Relaxed structures from a DFT study of these cases:
- MoCl5 adsorbed on a full inhibitor layer of CF3COOH (bound by CF3COOH + OH* → C2O2F3* + H2O; 3.4 per nm²) on amorphous SiO2 with 4.1 OH per nm²
- the reaction [C2F3O2]* + MoCl5 → Cl* + [C2F3O2]MoCl4 at a full inhibitor layer of CF3COOH (bound by CF3COOH + OH* → C2O2F3* + H2O; 3.4 per nm²) on amorphous SiO2 with 4.1 OH per nm²
- the reaction O-H* + MoCl5 → O-MoCl4* + HCl at a full inhibitor layer of CF3COOH (bound by CF3COOH + OH* → C2O2F3* + H2O; 3.4 per nm²) on amorphous SiO2 with 4.1 OH per nm²
- MoCl5 adsorbed on a full inhibitor layer of CF3COOH (bound by CF3COOH + OH* → C2O2F3* + H2O; 3.4 per nm²), less one molecule per cell, on amorphous SiO2 with 4.1 OH per nm²
- the reaction O-H* + MoCl5 → O-MoCl4* + HCl at a full inhibitor layer of CF3COOH (bound by CF3COOH + OH* → C2O2F3* + H2O; 3.4 per nm²), less one molecule per cell, on amorphous SiO2 with 4.1 OH per nm²
- the reaction [C2F3O2]* + MoCl5 → Cl* + [C2F3O2]MoCl4 at a full inhibitor layer of CF3COOH (bound by CF3COOH + OH* → C2O2F3* + H2O; 3.4 per nm²), less one molecule per cell, on amorphous SiO2 with 4.1 OH per nm²

They can include metastable forms and reference structures, such as a clean host or a free molecule. Learned potentials proposed many of the starting structures, and made any amorphous part.

A slab (C8Cl5F12H8MoO64Si29, net moment 1 μB), relaxed in r2SCAN+rVV10 with the first 34 atoms held:
127
Lattice="12.0481 0 0 -0.1842 12.0409 0 0 0 27.5" pbc="T T F"
H 6.495 8.504 6
H 1.397 2.37 6.221
H 5.891 4.253 6.189
H 11.44 11.547 6.235
O 0.269 11.591 6.618
O 0.771 2.226 6.933
O 8.161 3.645 7.092
H 10.633 4.226 7.212
Si 6.606 3.958 7.436
Si 6.571 8.685 7.449
Si 0.771 0.764 7.654
O 7.192 10.182 7.743
H 2.94 4.14 7.884
Si 9.444 3.98 8.027
O 5.941 2.668 8.148
O 7.549 7.546 8.092
O 5.076 8.57 8.086
O 2.237 0.405 8.21
O 6.488 5.182 8.481
O 9.145 0.083 8.704
O 11.695 0.874 8.784
O 9.067 5.368 8.81
O 3.884 10.753 8.875
O 9.703 2.679 8.951
Si 7.654 6.183 8.968
Si 7.948 10.878 9
Si 3.326 0.06 9.347
Si 10.2 1.178 9.301
Si 4.285 9.267 9.312
O 8.806 9.659 9.647
O 2.968 8.441 9.835
O 6.863 11.426 10.101
O 5.329 9.28 10.562
O 2.308 11.819 10.685
Si 3.013 4.297 9.33
O 3.029 5.894 9.456
O 4.475 1.16 9.656
Si 5.358 2.513 9.66
O 4.381 3.742 9.991
O 1.8 3.595 10.148
O 7.305 6.458 10.516
Si 2.851 7.019 10.572
O 6.545 2.619 10.775
O 10.342 1.11 10.909
Si 9.185 9.482 11.22
O 1.408 6.758 11.27
O 10.663 10.016 11.5
O 11.742 3.283 11.578
O 4.132 7.035 11.582
Si 1.317 3.314 11.674
O 9.001 7.969 11.741
Si 7.084 11.497 11.706
O 9.042 3.175 11.794
Si 10.464 2.371 11.933
Si 7.659 7.083 11.949
Si 4.966 8.401 11.925
Si 7.6 2.444 11.987
Si 2.003 0.285 12.139
O 7.945 0.868 12.078
O 8.149 10.358 12.103
O 1.965 1.919 12.213
O 0.306 11.819 12.316
O 6.408 7.951 12.522
O 1.741 4.572 12.634
O 5.827 11.344 12.704
Si 1.214 6.112 12.757
Si 11.41 10.624 12.799
O 3.999 9.262 12.877
O 7.988 5.916 13.013
O 2.759 11.602 13.234
O 10.742 1.834 13.434
O 11.748 6.075 13.377
O 0.203 9.38 13.379
O 7.036 2.814 13.471
O 1.94 7.247 13.668
O 10.303 11.268 13.834
Si 3.363 10.287 13.969
H 7.944 10.276 14.347
Si 1.154 8.502 14.357
Si 5.926 11.307 14.36
Si 10.229 0.708 14.456
Si 8.578 5.704 14.486
O 9.172 4.222 14.627
Si 7.318 1.904 14.79
O 9.708 6.803 14.845
O 7.126 10.358 14.846
O 6.182 0.788 14.895
O 8.723 1.109 14.855
Si 11.295 6.536 14.876
F 4.634 7.045 14.857
O 2.286 9.501 14.893
O 4.551 10.731 14.949
O 0.975 0.049 15.293
O 0.113 7.799 15.397
H 9.471 3.922 15.509
O 7.286 5.863 15.519
O 1.706 5.112 15.65
O 10.99 0.76 15.933
F 4.795 5.14 15.881
O 11.533 5.306 15.985
C 5.034 6.441 15.993
C 0.157 0.273 16.142
O 7.091 2.825 16.154
C 6.548 6.729 16.162
C 0.716 4.889 16.286
Cl 9.637 9.568 16.652
O 6.912 7.674 16.816
F 4.344 6.939 17.005
C 7.887 3.173 17.149
O 9.084 3.276 17.116
F -0.035 2.953 17.393
C 0.708 4.058 17.584
C 0.276 12.01 17.629
F 0.528 10.702 17.748
F 1.937 3.694 17.913
F 1.554 0.639 18.005
Cl 9.379 6.635 18.081
Cl 6.818 10.318 18.054
F 6.406 4.674 18.201
F 11.506 0.289 18.439
C 7.07 3.521 18.416
Mo 8.321 8.655 18.362
F 0.172 4.757 18.584
F 6.179 2.568 18.682
F 7.869 3.679 19.455
Cl 6.941 7.693 19.942
Cl 9.66 9.516 19.918

A slab (C8Cl5F12H8MoO64Si29, net moment 1 μB), relaxed in r2SCAN+rVV10 with the first 34 atoms held:
127
Lattice="12.0481 0 0 -0.1842 12.0409 0 0 0 27.5" pbc="T T F"
H 6.495 8.504 6
H 1.397 2.37 6.221
H 5.891 4.253 6.189
H 11.44 11.547 6.235
O 0.269 11.591 6.618
O 0.771 2.226 6.933
O 8.161 3.645 7.092
H 10.633 4.226 7.212
Si 6.606 3.958 7.436
Si 6.571 8.685 7.449
Si 0.771 0.764 7.654
O 7.192 10.182 7.743
H 2.94 4.14 7.884
Si 9.444 3.98 8.027
O 5.941 2.668 8.148
O 7.549 7.546 8.092
O 5.076 8.57 8.086
O 2.237 0.405 8.21
O 6.488 5.182 8.481
O 9.145 0.083 8.704
O 11.695 0.874 8.784
O 9.067 5.368 8.81
O 3.884 10.753 8.875
O 9.703 2.679 8.951
Si 7.654 6.183 8.968
Si 7.948 10.878 9
Si 3.326 0.06 9.347
Si 10.2 1.178 9.301
Si 4.285 9.267 9.312
O 8.806 9.659 9.647
O 2.968 8.441 9.835
O 6.863 11.426 10.101
O 5.329 9.28 10.562
O 2.308 11.819 10.685
Si 3.007 4.298 9.33
O 3.005 5.894 9.46
O 4.472 1.164 9.657
Si 5.356 2.517 9.66
O 4.379 3.748 9.987
O 1.799 3.594 10.151
O 7.319 6.45 10.519
Si 2.845 7.021 10.577
O 6.541 2.628 10.777
O 10.342 1.106 10.908
Si 9.192 9.487 11.217
O 1.41 6.771 11.298
O 10.672 10.026 11.485
O 11.744 3.284 11.581
O 4.136 7.029 11.574
Si 1.318 3.314 11.677
O 9.024 7.97 11.732
Si 7.09 11.488 11.714
O 9.045 3.173 11.78
Si 10.465 2.369 11.928
Si 7.689 7.08 11.947
Si 4.976 8.39 11.918
Si 7.6 2.451 11.984
Si 2.013 0.289 12.14
O 7.927 0.872 12.086
O 8.157 10.355 12.093
O 1.974 1.921 12.211
O 0.324 11.811 12.326
O 6.42 7.936 12.506
O 1.741 4.572 12.642
O 5.839 11.317 12.725
Si 1.22 6.111 12.781
Si 11.415 10.621 12.788
O 4.018 9.231 12.901
O 8.046 5.926 13.014
O 2.784 11.598 13.218
O 10.743 1.82 13.42
O 11.757 6.07 13.421
O 0.2 9.367 13.367
O 7.057 2.848 13.47
O 1.946 7.247 13.698
O 10.341 11.26 13.851
Si 3.378 10.286 13.96
Si 10.225 0.7 14.445
Si 1.153 8.51 14.359
Si 5.93 11.35 14.382
Si 8.61 5.657 14.489
O 9.254 4.193 14.607
F 4.565 5.828 14.558
Si 7.332 1.931 14.787
O 6.168 0.839 14.872
O 8.734 1.137 14.853
Si 11.31 6.53 14.921
O 9.715 6.762 14.94
O 2.272 9.534 14.885
H 7.225 9.614 14.883
O 7.233 10.58 14.929
O 4.558 10.736 14.949
O 1.086 0.516 15.211
O 6.754 7.898 15.34
O 0.104 7.826 15.412
H 9.475 3.879 15.512
O 7.272 5.716 15.497
C 6.452 6.754 15.538
O 1.741 5.094 15.64
C 4.983 6.318 15.738
O 11.008 0.746 15.918
C 0.248 0.475 16.068
O 11.587 5.334 16.059
F 4.224 7.362 16.059
O 7.118 2.826 16.167
C 0.769 4.886 16.306
F 4.849 5.377 16.664
Cl 9.69 9.61 16.775
O 9.096 3.355 17.116
C 7.912 3.138 17.171
F 0.013 2.949 17.421
F 0.627 10.715 17.442
C 0.605 0.004 17.497
C 0.794 4.032 17.59
F 1.731 0.582 17.907
F 2.026 3.63 17.86
Cl 5.846 9.874 17.973
Cl 8.344 0.08 18.094
Mo 8.049 9.816 18.272
F 11.694 0.24 18.386
C 7.131 3.307 18.497
Cl 7.976 7.506 18.481
F 6.093 2.478 18.572
F 6.673 4.567 18.556
F 0.323 4.729 18.625
F 7.932 3.102 19.534
Cl 8.73 9.961 20.388

A slab (C8Cl5F12H8MoO64Si29, net moment 1 μB), relaxed in r2SCAN+rVV10 with the first 34 atoms held:
127
Lattice="12.0481 0 0 -0.1842 12.0409 0 0 0 27.5" pbc="T T F"
H 6.495 8.504 6
H 1.397 2.37 6.221
H 5.891 4.253 6.189
H 11.44 11.547 6.235
O 0.269 11.591 6.618
O 0.771 2.226 6.933
O 8.161 3.645 7.092
H 10.633 4.226 7.212
Si 6.606 3.958 7.436
Si 6.571 8.685 7.449
Si 0.771 0.764 7.654
O 7.192 10.182 7.743
H 2.94 4.14 7.884
Si 9.444 3.98 8.027
O 5.941 2.668 8.148
O 7.549 7.546 8.092
O 5.076 8.57 8.086
O 2.237 0.405 8.21
O 6.488 5.182 8.481
O 9.145 0.083 8.704
O 11.695 0.874 8.784
O 9.067 5.368 8.81
O 3.884 10.753 8.875
O 9.703 2.679 8.951
Si 7.654 6.183 8.968
Si 7.948 10.878 9
Si 3.326 0.06 9.347
Si 10.2 1.178 9.301
Si 4.285 9.267 9.312
O 8.806 9.659 9.647
O 2.968 8.441 9.835
O 6.863 11.426 10.101
O 5.329 9.28 10.562
O 2.308 11.819 10.685
Si 3.006 4.298 9.33
O 3.003 5.894 9.461
O 4.472 1.164 9.658
Si 5.356 2.517 9.66
O 4.378 3.749 9.988
O 1.797 3.594 10.151
O 7.319 6.452 10.519
Si 2.846 7.021 10.577
O 6.54 2.629 10.777
O 10.341 1.106 10.908
Si 9.195 9.488 11.215
O 1.411 6.772 11.3
O 10.677 10.024 11.482
O 11.743 3.282 11.582
O 4.137 7.029 11.574
Si 1.318 3.314 11.678
O 9.025 7.972 11.733
Si 7.091 11.488 11.714
O 9.044 3.173 11.781
Si 10.464 2.368 11.929
Si 7.689 7.082 11.947
Si 4.977 8.39 11.918
Si 7.599 2.452 11.985
Si 2.014 0.289 12.141
O 7.925 0.872 12.087
O 8.164 10.359 12.092
O 1.975 1.921 12.212
O 0.325 11.812 12.328
O 6.42 7.938 12.507
O 1.741 4.571 12.641
O 5.842 11.31 12.726
Si 1.221 6.111 12.782
Si 11.417 10.619 12.787
O 4.016 9.23 12.9
O 8.046 5.926 13.013
O 2.785 11.597 13.219
O 10.742 1.817 13.42
O 11.758 6.07 13.422
O 0.204 9.364 13.364
O 7.055 2.846 13.472
O 1.948 7.242 13.702
O 10.343 11.256 13.85
Si 3.377 10.285 13.961
Si 10.225 0.696 14.444
Si 1.154 8.508 14.36
Si 5.931 11.343 14.382
Si 8.612 5.655 14.487
F 4.575 5.773 14.536
O 9.26 4.193 14.601
Si 7.331 1.927 14.787
O 6.17 0.833 14.871
O 8.733 1.132 14.852
Si 11.31 6.53 14.921
O 9.715 6.763 14.938
O 2.271 9.533 14.885
H 7.217 9.601 14.885
O 7.229 10.567 14.931
O 4.558 10.732 14.95
O 1.089 0.531 15.216
O 0.103 7.827 15.412
O 6.716 7.882 15.357
H 9.476 3.875 15.505
O 7.277 5.708 15.497
C 6.436 6.73 15.538
O 1.741 5.087 15.646
C 4.975 6.261 15.722
O 11.006 0.743 15.918
F 4.193 7.285 16.049
C 0.249 0.481 16.07
O 11.585 5.334 16.059
O 7.115 2.821 16.167
C 0.767 4.885 16.311
F 4.857 5.307 16.638
Cl 9.679 9.615 16.779
O 9.096 3.352 17.108
C 7.911 3.14 17.166
F 0.01 2.951 17.43
F 0.639 10.722 17.443
C 0.605 0.009 17.5
C 0.788 4.037 17.599
F 1.724 0.595 17.916
F 2.019 3.64 17.877
Cl 5.832 9.855 17.973
Cl 8.315 0.081 18.094
Mo 8.036 9.817 18.273
F 11.688 0.235 18.385
C 7.136 3.323 18.494
Cl 7.981 7.509 18.499
F 6.081 2.516 18.572
F 6.705 4.593 18.557
F 0.309 4.736 18.629
F 7.936 3.099 19.528
Cl 8.712 9.979 20.39

A slab (C8F12H8O64Si29), relaxed in r2SCAN+rVV10 with the first 34 atoms held:
121
Lattice="12.0481 0 0 -0.1842 12.0409 0 0 0 27.5" pbc="T T F"
H 6.495 8.504 6
H 1.397 2.37 6.221
H 5.891 4.253 6.189
H 11.44 11.547 6.235
O 0.269 11.591 6.618
O 0.771 2.226 6.933
O 8.161 3.645 7.092
H 10.633 4.226 7.212
Si 6.606 3.958 7.436
Si 6.571 8.685 7.449
Si 0.771 0.764 7.654
O 7.192 10.182 7.743
H 2.94 4.14 7.884
Si 9.444 3.98 8.027
O 5.941 2.668 8.148
O 7.549 7.546 8.092
O 5.076 8.57 8.086
O 2.237 0.405 8.21
O 6.488 5.182 8.481
O 9.145 0.083 8.704
O 11.695 0.874 8.784
O 9.067 5.368 8.81
O 3.884 10.753 8.875
O 9.703 2.679 8.951
Si 7.654 6.183 8.968
Si 7.948 10.878 9
Si 3.326 0.06 9.347
Si 10.2 1.178 9.301
Si 4.285 9.267 9.312
O 8.806 9.659 9.647
O 2.968 8.441 9.835
O 6.863 11.426 10.101
O 5.329 9.28 10.562
O 2.308 11.819 10.685
Si 3.005 4.293 9.336
O 2.976 5.887 9.485
O 4.47 1.166 9.654
Si 5.356 2.517 9.66
O 4.386 3.755 9.984
O 1.808 3.569 10.157
O 7.298 6.464 10.51
Si 2.842 7.028 10.59
O 6.542 2.612 10.775
O 10.343 1.104 10.903
Si 9.184 9.481 11.221
O 1.405 6.814 11.325
O 10.654 10.022 11.523
O 11.742 3.284 11.568
O 4.136 7.034 11.579
Si 1.315 3.305 11.684
O 9.004 7.967 11.734
Si 7.083 11.497 11.706
O 9.043 3.175 11.769
Si 10.463 2.372 11.917
Si 7.667 7.074 11.945
Si 4.974 8.395 11.927
Si 7.606 2.441 11.979
Si 2.004 0.28 12.142
O 7.954 0.862 12.069
O 8.138 10.346 12.108
O 1.965 1.913 12.227
O 0.307 11.815 12.312
O 6.416 7.945 12.528
O 1.729 4.578 12.633
O 5.83 11.34 12.71
Si 1.195 6.109 12.779
Si 11.426 10.618 12.813
O 4.013 9.238 12.903
O 8.026 5.907 12.988
O 2.76 11.577 13.224
O 0.245 9.365 13.348
O 10.736 1.819 13.404
O 11.733 6.067 13.415
O 7.06 2.798 13.466
O 1.93 7.177 13.77
O 10.349 11.256 13.889
Si 3.368 10.278 13.977
H 7.796 10.112 14.177
O 5.481 5.238 14.413
Si 1.148 8.49 14.376
Si 5.932 11.322 14.367
Si 10.252 0.717 14.456
Si 8.54 5.699 14.489
O 9.162 4.223 14.626
Si 7.343 1.904 14.788
O 7.191 10.441 14.849
O 6.197 0.797 14.909
O 8.749 1.113 14.876
Si 11.26 6.538 14.909
O 9.671 6.798 14.898
O 2.289 9.489 14.902
O 4.551 10.752 14.949
O 1.038 0.174 15.248
C 5.978 5.871 15.292
O 0.05 7.841 15.394
H 9.446 3.926 15.513
O 7.29 6.011 15.545
O 0.656 3.514 15.592
O 11.054 0.893 15.904
F 5.235 8.008 15.916
O 11.521 5.378 16.047
C 0.285 0.586 16.083
O 7.105 2.834 16.145
F 3.874 6.354 16.249
C 0.394 4.441 16.295
C 5.151 6.718 16.284
O 9.059 3.371 17.143
C 7.866 3.213 17.152
F 5.6 6.604 17.534
C 0.691 0.742 17.564
F 2.003 0.874 17.679
C 1.055 4.705 17.669
F 1.513 5.963 17.707
F 2.068 3.875 17.875
F 0.092 1.788 18.138
F 5.786 3.821 18.152
F 0.125 11.673 18.219
C 7.032 3.442 18.436
F 0.157 4.557 18.647
F 6.982 2.287 19.113
F 7.604 4.364 19.199

A slab (C8Cl5F12H8MoO64Si29, net moment 1 μB), relaxed in r2SCAN+rVV10 with the first 34 atoms held:
127
Lattice="12.0481 0 0 -0.1842 12.0409 0 0 0 27.5" pbc="T T F"
H 6.495 8.504 6
H 1.397 2.37 6.221
H 5.891 4.253 6.189
H 11.44 11.547 6.235
O 0.269 11.591 6.618
O 0.771 2.226 6.933
O 8.161 3.645 7.092
H 10.633 4.226 7.212
Si 6.606 3.958 7.436
Si 6.571 8.685 7.449
Si 0.771 0.764 7.654
O 7.192 10.182 7.743
H 2.94 4.14 7.884
Si 9.444 3.98 8.027
O 5.941 2.668 8.148
O 7.549 7.546 8.092
O 5.076 8.57 8.086
O 2.237 0.405 8.21
O 6.488 5.182 8.481
O 9.145 0.083 8.704
O 11.695 0.874 8.784
O 9.067 5.368 8.81
O 3.884 10.753 8.875
O 9.703 2.679 8.951
Si 7.654 6.183 8.968
Si 7.948 10.878 9
Si 3.326 0.06 9.347
Si 10.2 1.178 9.301
Si 4.285 9.267 9.312
O 8.806 9.659 9.647
O 2.968 8.441 9.835
O 6.863 11.426 10.101
O 5.329 9.28 10.562
O 2.308 11.819 10.685
Si 2.984 4.294 9.333
O 2.96 5.887 9.492
O 4.473 1.166 9.663
Si 5.347 2.529 9.66
O 4.362 3.754 9.979
O 1.784 3.564 10.146
O 7.299 6.48 10.504
Si 2.851 7.032 10.596
O 6.514 2.677 10.795
O 10.326 1.086 10.903
Si 9.235 9.486 11.198
O 1.416 6.826 11.339
O 10.737 9.973 11.429
O 11.737 3.258 11.585
O 4.149 7.04 11.577
O 9.047 3.167 11.74
Si 1.309 3.294 11.677
O 9.037 7.98 11.721
Si 7.125 11.476 11.724
Si 10.454 2.349 11.923
Si 7.696 7.095 11.929
Si 4.997 8.393 11.933
Si 7.596 2.48 11.977
Si 1.999 0.284 12.131
O 7.87 0.896 12.063
O 8.258 10.407 12.086
O 1.976 1.913 12.223
O 0.306 11.817 12.287
O 6.457 7.976 12.509
O 1.736 4.567 12.617
Si 11.47 10.568 12.738
Si 1.195 6.089 12.772
O 5.975 11.212 12.847
O 8.129 5.904 12.917
O 4.03 9.234 12.915
O 2.738 11.563 13.208
O 0.304 9.325 13.271
O 10.715 1.756 13.397
O 11.716 6.044 13.386
O 7.141 2.869 13.505
O 1.919 7.123 13.804
O 10.386 11.162 13.814
O 5.554 5.634 13.952
Si 3.335 10.264 13.963
Si 10.246 0.599 14.394
O 9.456 4.171 14.377
Si 8.614 5.533 14.384
Si 1.141 8.459 14.356
Si 5.869 11.394 14.475
O 8.705 0.931 14.741
Si 7.398 1.877 14.772
O 6.118 0.919 14.855
Si 11.281 6.476 14.894
O 2.273 9.458 14.895
C 6.005 5.411 15.032
O 9.657 6.681 14.967
O 4.462 10.82 14.952
O 0.451 3.47 15.197
H 9.696 3.742 15.227
O 1.026 0.058 15.298
O -0.011 7.842 15.342
O 7.304 5.45 15.398
O 7.001 10.638 15.384
H 9.301 8.195 15.75
O 10.993 0.706 15.874
F 4.752 3.649 15.923
C 0.188 0.308 16.117
C 0.313 4.241 16.097
O 11.681 5.39 16.068
F 3.932 5.64 16.127
O 7.416 2.715 16.21
C 5.063 4.938 16.164
Cl 5.885 8.153 16.398
Cl 9.465 9.337 16.377
O 9.564 3.109 16.768
C 8.399 2.967 17.052
Mo 6.994 10.071 17.175
F 5.591 5.023 17.377
F 1.675 2.941 17.519
C 0.921 4.037 17.504
C 0.416 0.097 17.63
F 1.687 5.086 17.823
F 1.711 0.112 17.918
Cl 8.219 11.935 17.859
F 11.787 10.927 17.951
Cl 5.105 10.954 17.969
F 11.836 1.01 18.368
F -0.039 3.921 18.422
C 7.936 3.204 18.51
F 7.917 4.531 18.715
F 6.73 2.712 18.751
Cl 7.651 8.893 19
F 8.812 2.667 19.352

A slab (C8Cl4F12H7MoO64Si29, net moment 1 μB), relaxed in r2SCAN+rVV10 with the first 34 atoms held:
125
Lattice="12.0481 0 0 -0.1842 12.0409 0 0 0 27.5" pbc="T T F"
H 6.495 8.504 6
H 1.397 2.37 6.221
H 5.891 4.253 6.189
H 11.44 11.547 6.235
O 0.269 11.591 6.618
O 0.771 2.226 6.933
O 8.161 3.645 7.092
H 10.633 4.226 7.212
Si 6.606 3.958 7.436
Si 6.571 8.685 7.449
Si 0.771 0.764 7.654
O 7.192 10.182 7.743
H 2.94 4.14 7.884
Si 9.444 3.98 8.027
O 5.941 2.668 8.148
O 7.549 7.546 8.092
O 5.076 8.57 8.086
O 2.237 0.405 8.21
O 6.488 5.182 8.481
O 9.145 0.083 8.704
O 11.695 0.874 8.784
O 9.067 5.368 8.81
O 3.884 10.753 8.875
O 9.703 2.679 8.951
Si 7.654 6.183 8.968
Si 7.948 10.878 9
Si 3.326 0.06 9.347
Si 10.2 1.178 9.301
Si 4.285 9.267 9.312
O 8.806 9.659 9.647
O 2.968 8.441 9.835
O 6.863 11.426 10.101
O 5.329 9.28 10.562
O 2.308 11.819 10.685
Si 3.001 4.299 9.331
O 2.985 5.893 9.48
O 4.47 1.165 9.658
Si 5.349 2.521 9.655
O 4.376 3.754 9.981
O 1.799 3.581 10.146
O 7.289 6.473 10.505
Si 2.837 7.029 10.588
O 6.529 2.63 10.77
O 10.336 1.11 10.906
Si 9.216 9.478 11.208
O 1.39 6.808 11.301
O 11.733 3.297 11.543
O 10.698 10.004 11.482
O 4.124 7.04 11.588
O 9.028 3.193 11.743
Si 1.305 3.316 11.671
O 9.021 7.964 11.715
Si 7.127 11.481 11.718
Si 10.449 2.396 11.899
Si 7.679 7.084 11.934
Si 4.978 8.393 11.926
Si 7.595 2.457 11.964
Si 2.001 0.293 12.133
O 7.929 0.879 12.059
O 8.202 10.362 12.095
O 1.959 1.925 12.216
O 0.311 11.823 12.303
O 6.42 7.942 12.527
O 1.714 4.585 12.624
Si 1.171 6.114 12.76
Si 11.42 10.628 12.79
O 5.948 11.259 12.82
O 4.024 9.253 12.9
O 8.061 5.905 12.956
O 2.76 11.593 13.218
O 10.707 1.876 13.398
O 11.712 6.064 13.406
O 0.209 9.378 13.375
O 7.057 2.819 13.455
O 1.908 7.192 13.734
O 10.327 11.306 13.805
Si 3.342 10.277 13.961
O 5.516 5.19 14.167
Si 10.242 0.738 14.42
Si 1.124 8.486 14.373
Si 5.887 11.372 14.45
Si 8.525 5.685 14.469
O 9.126 4.198 14.616
O 8.72 1.087 14.843
Si 7.35 1.946 14.784
O 6.171 0.86 14.916
Si 11.251 6.514 14.913
O 9.658 6.755 14.929
O 2.277 9.48 14.888
O 4.504 10.772 14.956
C 5.926 5.803 15.104
O 7.089 10.511 15.215
O 0.989 0.04 15.276
O 0.058 7.803 15.399
O 0.736 3.525 15.549
H 9.494 3.934 15.48
O 7.21 5.987 15.456
F 3.72 6.205 15.834
F 5.096 7.879 15.84
O 11.052 0.936 15.855
O 11.522 5.331 16.026
C 0.249 0.539 16.076
C 4.98 6.554 16.065
O 7.13 2.865 16.151
C 0.433 4.428 16.266
Cl 9.853 9.819 16.439
Mo 7.652 10.305 16.947
C 7.919 3.232 17.146
O 9.119 3.314 17.127
F 5.264 6.31 17.342
C 0.646 0.73 17.556
C 1.081 4.698 17.645
F 1.961 0.856 17.671
F 1.544 5.956 17.677
F 2.091 3.867 17.865
Cl 5.596 10.747 17.873
Cl 7.597 8.304 17.975
Cl 8.611 0.068 18.064
F 0.056 1.799 18.097
F 0.072 11.686 18.242
F 5.817 3.523 18.26
C 7.131 3.632 18.42
F 0.176 4.561 18.617
F 7.426 4.901 18.719
F 7.512 2.857 19.435

A slab (C8F12H8O64Si29), relaxed in r2SCAN+rVV10 with the first 34 atoms held:
121
Lattice="12.0481 0 0 -0.1842 12.0409 0 0 0 27.5" pbc="T T F"
H 6.495 8.504 6
H 1.397 2.37 6.221
H 5.891 4.253 6.189
H 11.44 11.547 6.235
O 0.269 11.591 6.618
O 0.771 2.226 6.933
O 8.161 3.645 7.092
H 10.633 4.226 7.212
Si 6.606 3.958 7.436
Si 6.571 8.685 7.449
Si 0.771 0.764 7.654
O 7.192 10.182 7.743
H 2.94 4.14 7.884
Si 9.444 3.98 8.027
O 5.941 2.668 8.148
O 7.549 7.546 8.092
O 5.076 8.57 8.086
O 2.237 0.405 8.21
O 6.488 5.182 8.481
O 9.145 0.083 8.704
O 11.695 0.874 8.784
O 9.067 5.368 8.81
O 3.884 10.753 8.875
O 9.703 2.679 8.951
Si 7.654 6.183 8.968
Si 7.948 10.878 9
Si 3.326 0.06 9.347
Si 10.2 1.178 9.301
Si 4.285 9.267 9.312
O 8.806 9.659 9.647
O 2.968 8.441 9.835
O 6.863 11.426 10.101
O 5.329 9.28 10.562
O 2.308 11.819 10.685
Si 3.008 4.305 9.335
O 2.995 5.899 9.48
O 4.467 1.168 9.659
Si 5.358 2.519 9.664
O 4.383 3.756 9.983
O 1.805 3.6 10.164
O 7.319 6.459 10.518
Si 2.843 7.029 10.597
O 6.528 2.625 10.797
O 10.35 1.103 10.899
Si 9.209 9.487 11.21
O 1.417 6.782 11.34
O 10.697 10.025 11.451
O 11.744 3.294 11.576
O 4.138 7.041 11.588
O 9.045 3.181 11.741
Si 1.317 3.329 11.689
O 9.034 7.972 11.729
Si 7.106 11.486 11.715
Si 10.461 2.378 11.902
Si 7.693 7.088 11.948
Si 4.982 8.402 11.924
Si 7.612 2.448 11.986
Si 2.023 0.3 12.138
O 7.944 0.871 12.079
O 8.185 10.363 12.086
O 1.974 1.931 12.221
O 0.333 11.834 12.37
O 6.426 7.948 12.51
O 1.738 4.575 12.667
O 5.872 11.307 12.743
Si 1.227 6.118 12.824
Si 11.435 10.603 12.765
O 4.019 9.259 12.893
O 8.043 5.927 13.009
O 2.788 11.636 13.242
O 0.271 9.359 13.284
O 10.721 1.792 13.374
O 7.131 2.832 13.497
O 11.775 6.081 13.485
O 1.97 7.24 13.744
O 10.34 11.211 13.823
Si 3.397 10.311 13.964
Si 1.176 8.534 14.348
Si 10.27 0.661 14.41
Si 5.971 11.328 14.402
O 9.328 4.219 14.549
Si 8.639 5.667 14.475
F 4.602 5.585 14.599
Si 7.407 1.904 14.807
O 6.233 0.823 14.88
O 8.798 1.077 14.902
O 9.699 6.814 14.919
O 2.282 9.566 14.881
Si 11.3 6.605 14.96
O 7.249 10.535 14.956
O 4.575 10.752 14.954
H 7.187 9.578 15.079
H 9.828 3.931 15.33
O 6.661 7.829 15.444
O 0.081 7.929 15.392
O 7.31 5.672 15.489
C 6.427 6.661 15.574
O 11.313 0.693 15.71
O 11.948 2.858 15.75
C 4.989 6.122 15.77
O 1.717 5.294 15.952
F 1.947 0.331 16.139
C 0.043 1.71 16.055
F 4.164 7.112 16.082
O 7.201 2.811 16.179
O 11.537 5.532 16.205
C 0.729 5.234 16.62
F 4.932 5.182 16.709
C 1.242 1.201 16.885
C 8.043 3.14 17.144
O 9.243 3.131 17.095
F 2.04 2.203 17.225
F 0.83 0.573 17.987
C 0.735 4.916 18.132
C 7.312 3.621 18.423
F 11.978 3.894 18.436
F 7.324 4.965 18.442
F 6.051 3.206 18.483
F 1.963 4.64 18.546
F 0.297 6 18.793
F 7.962 3.183 19.498
